Relaxed structures from a DFT study of B on Si's site in SiGe (F-43m); an ordered alloy

They can include metastable forms, forms that only their symmetry keeps from distorting, and reference structures, such as a clean host or a free molecule. Many lattices were held, and may come from another functional. Learned potentials proposed many of the starting structures, and made any amorphous part.

A supercell with the defect (1 B, 108 Ge and 107 Si atoms, charge -1), relaxed in r2SCAN:
216
Lattice="-0.0001 0 -16.6403 16.6402 0 0.0001 0 -16.6402 0" pbc="T T T"
Ge 13.88 -2.775 -16.638
Si 1.372 -15.305 -15.306
Si 6.927 -15.257 -15.257
Si 12.488 -15.257 -15.256
Si 4.155 -12.485 -15.257
Si 9.707 -12.482 -15.255
Si 15.256 -12.488 -15.256
Si 1.386 -9.706 -15.256
Si 6.93 -9.706 -15.256
Si 12.481 -9.707 -15.255
Si 4.155 -6.923 -15.258
Si 9.705 -6.931 -15.256
Si 15.256 -6.927 -15.257
Si 6.923 -4.156 -15.258
Si 12.484 -4.157 -15.256
Si 1.398 -4.105 -15.309
Si 4.105 -1.399 -15.309
Si 9.706 -1.387 -15.256
Si 15.304 -1.373 -15.305
Ge 0.008 -13.897 -13.896
Ge 5.545 -13.868 -13.867
Ge 11.097 -13.87 -13.869
Ge 2.772 -11.097 -13.869
Ge 8.319 -11.094 -13.869
Ge 13.87 -11.097 -13.869
Ge 0 -8.317 -13.87
Ge 5.542 -8.316 -13.87
Ge 11.093 -8.321 -13.868
Ge 2.763 -5.515 -13.899
Ge 8.316 -5.544 -13.87
Ge 13.867 -5.546 -13.866
Ge -0.001 -2.775 -13.88
Ge 5.515 -2.764 -13.899
Ge 11.096 -2.773 -13.869
Ge 2.774 0.001 -13.881
Ge 8.317 -0.001 -13.87
Ge 13.897 -0.009 -13.895
Si 4.155 -15.257 -12.486
Si 9.707 -15.256 -12.482
Si 15.256 -15.256 -12.488
Si 1.383 -12.495 -12.495
Si 6.932 -12.481 -12.481
Si 12.481 -12.481 -12.481
Si 4.157 -9.705 -12.483
Si 9.706 -9.707 -12.481
Si 15.255 -9.707 -12.482
Si 1.388 -6.916 -12.497
Si 6.931 -6.932 -12.482
Si 12.48 -6.933 -12.48
Si 4.156 -4.156 -12.491
Si 9.705 -4.158 -12.482
Si 15.256 -4.156 -12.485
Si 1.386 -1.386 -12.493
Si 6.916 -1.389 -12.498
Si 12.495 -1.385 -12.495
Ge 2.772 -13.87 -11.096
Ge 8.32 -13.87 -11.093
Ge 13.87 -13.87 -11.096
Ge 0.003 -11.099 -11.098
Ge 5.544 -11.093 -11.093
Ge 11.095 -11.095 -11.093
Ge 2.77 -8.314 -11.1
Ge 8.319 -8.319 -11.094
Ge 13.87 -8.32 -11.092
Ge 0.001 -5.543 -11.096
Ge 5.543 -5.543 -11.098
Ge 11.093 -5.544 -11.092
Ge 2.771 -2.771 -11.098
Ge 8.314 -2.77 -11.1
Ge 13.871 -2.773 -11.095
Ge 0.002 -0.003 -11.097
Ge 5.544 0 -11.097
Ge 11.099 -0.003 -11.098
Si 1.386 -15.256 -9.707
Si 6.931 -15.256 -9.707
Si 12.483 -15.256 -9.707
Si 4.157 -12.482 -9.706
Si 9.707 -12.482 -9.706
Si 15.256 -12.482 -9.707
Si 1.386 -9.706 -9.706
Si 6.932 -9.707 -9.707
Si 12.481 -9.707 -9.706
Si 4.157 -6.931 -9.708
Si 9.707 -6.933 -9.707
Si 15.256 -6.931 -9.706
Si 1.386 -4.157 -9.707
Si 6.931 -4.158 -9.708
Si 12.482 -4.158 -9.706
Si 4.157 -1.386 -9.708
Si 9.707 -1.387 -9.707
Si 15.256 -1.386 -9.706
Ge 0.001 -13.87 -8.316
Ge 5.544 -13.87 -8.317
Ge 11.095 -13.87 -8.318
Ge 2.77 -11.1 -8.313
Ge 8.32 -11.095 -8.318
Ge 13.87 -11.094 -8.318
Ge 0.003 -8.314 -8.313
Ge 5.544 -8.32 -8.32
Ge 11.095 -8.32 -8.318
Ge 2.773 -5.543 -8.317
Ge 8.321 -5.544 -8.32
Ge 13.87 -5.544 -8.316
Ge 0.003 -2.771 -8.315
Ge 5.544 -2.772 -8.317
Ge 11.101 -2.77 -8.313
Ge 2.772 -0.002 -8.316
Ge 8.316 -0.003 -8.314
Ge 13.871 -0.001 -8.316
Si 4.158 -15.256 -6.926
Si 9.707 -15.256 -6.931
Si 15.259 -15.258 -6.926
Si 1.389 -12.496 -6.917
Si 6.932 -12.482 -6.932
Si 12.482 -12.482 -6.931
Si 4.158 -9.707 -6.932
Si 9.707 -9.708 -6.932
Si 15.256 -9.706 -6.931
Si 1.385 -6.917 -6.917
Si 6.933 -6.933 -6.933
Si 12.481 -6.932 -6.932
Si 4.157 -4.156 -6.93
Si 9.708 -4.158 -6.931
Si 15.257 -4.157 -6.925
Si 1.387 -1.386 -6.922
Si 6.919 -1.385 -6.918
Si 12.498 -1.389 -6.916
Ge 2.767 -13.898 -5.516
Ge 8.318 -13.871 -5.543
Ge 13.87 -13.869 -5.544
Ge 0.001 -11.097 -5.543
Ge 5.544 -11.097 -5.543
Ge 11.095 -11.095 -5.543
Ge 2.773 -8.317 -5.543
Ge 8.321 -8.321 -5.544
Ge 13.87 -8.318 -5.543
Ge 0.009 -5.517 -5.515
Ge 5.547 -5.546 -5.546
Ge 11.097 -5.544 -5.543
Ge 2.776 -2.774 -5.534
Ge 8.318 -2.773 -5.543
Ge 13.899 -2.767 -5.514
Ge 0.001 -0.001 -5.53
Ge 5.519 -0.009 -5.518
Ge 11.098 -0.001 -5.543
Si 6.926 -15.256 -4.158
Si 12.487 -15.258 -4.154
Si 4.158 -12.488 -4.157
Si 9.706 -12.483 -4.157
Si 15.258 -12.486 -4.155
Si 1.387 -9.706 -4.157
Si 6.931 -9.707 -4.158
Si 12.482 -9.707 -4.157
Si 4.157 -6.928 -4.157
Si 9.707 -6.932 -4.158
Si 15.256 -6.925 -4.157
Si 6.929 -4.156 -4.157
Si 12.488 -4.158 -4.157
Si 9.707 -1.387 -4.157
Si 1.404 -15.306 -4.107
Si 1.375 -4.107 -4.109
Si 4.109 -1.372 -4.11
Si 15.307 -1.403 -4.106
Ge 0.001 -13.883 -2.772
Ge 5.518 -13.897 -2.765
Ge 11.097 -13.87 -2.772
Ge 2.771 -11.098 -2.771
Ge 8.314 -11.1 -2.77
Ge 13.87 -11.097 -2.772
Ge 0.002 -8.316 -2.77
Ge 5.543 -8.317 -2.773
Ge 11.099 -8.315 -2.77
Ge 2.775 -5.534 -2.774
Ge 8.317 -5.544 -2.772
Ge 13.896 -5.518 -2.764
Ge 5.534 -2.774 -2.775
Ge 11.098 -2.772 -2.77
Ge 8.317 -0.003 -2.771
Ge 13.883 -0.001 -2.772
Ge 0.149 -2.629 -2.624
Ge 2.628 -0.149 -2.625
Si 4.108 -15.304 -1.401
Si 9.707 -15.256 -1.386
Si 15.307 -15.307 -1.369
Si 1.387 -12.492 -1.386
Si 6.918 -12.496 -1.388
Si 12.496 -12.497 -1.383
Si 4.157 -9.707 -1.387
Si 9.706 -9.707 -1.386
Si 15.256 -9.707 -1.386
Si 1.386 -6.921 -1.387
Si 6.916 -6.917 -1.385
Si 12.495 -6.919 -1.388
Si 9.706 -4.158 -1.387
Si 4.106 -4.106 -1.375
Si 15.303 -4.109 -1.4
B 1.383 -1.384 -1.393
Si 6.922 -1.386 -1.387
Si 12.491 -1.387 -1.386
Ge 2.623 -2.623 -0.152
Ge 0.15 -0.151 -0.146
Ge 2.774 -13.881 0.001
Ge 8.317 -13.871 0
Ge 13.898 -13.899 -0.006
Ge 0.003 -11.098 -0.002
Ge 5.543 -11.097 0
Ge 11.1 -11.1 -0.002
Ge 2.771 -8.316 -0.002
Ge 8.314 -8.314 -0.003
Ge 13.87 -8.318 0.001
Ge -0.001 -5.533 0.001
Ge 5.515 -5.515 -0.01
Ge 11.097 -5.544 0.001
Ge 8.316 -2.771 -0.002
Ge 5.533 0 0.001
Ge 11.098 -0.003 -0.001
